Relaxed surfaces of AlOF (Pnma)

Miller indices refer to the conventional cell with roughly a = 9.2 Å, b = 2.8 Å, c = 4.5 Å. A slab's termination, or an adsorbate's site, needn't be the most stable one. Unless it was free, the lattice is the bulk crystal's, which may come from another functional.

A (100) slab (8 Al, 8 F and 8 O atoms), relaxed in r2SCAN+rVV10:
24
Lattice="2.8665 0 0 0 4.7045 0 0 0 31.1934" pbc="T T F"
F 0.717 0.625 6.944
Al 2.15 0.063 8.068
O 0.717 3.781 8.65
O 2.15 1.47 9.137
Al 0.717 2.368 9.727
F 2.15 3.241 10.859
F 0.717 1.438 11.421
Al 2.15 2.296 12.555
O 0.717 3.179 13.169
O 2.15 0.827 13.57
Al 0.717 4.649 14.184
F 2.15 3.8 15.328
F 0.717 0.905 15.866
Al 2.15 0.056 17.01
O 0.717 3.878 17.624
O 2.15 1.525 18.025
Al 0.717 2.409 18.639
F 2.15 3.266 19.773
F 0.717 1.464 20.335
Al 2.15 2.336 21.467
O 0.717 3.234 22.057
O 2.15 0.923 22.543
Al 0.717 4.641 23.125
F 2.15 4.08 24.25
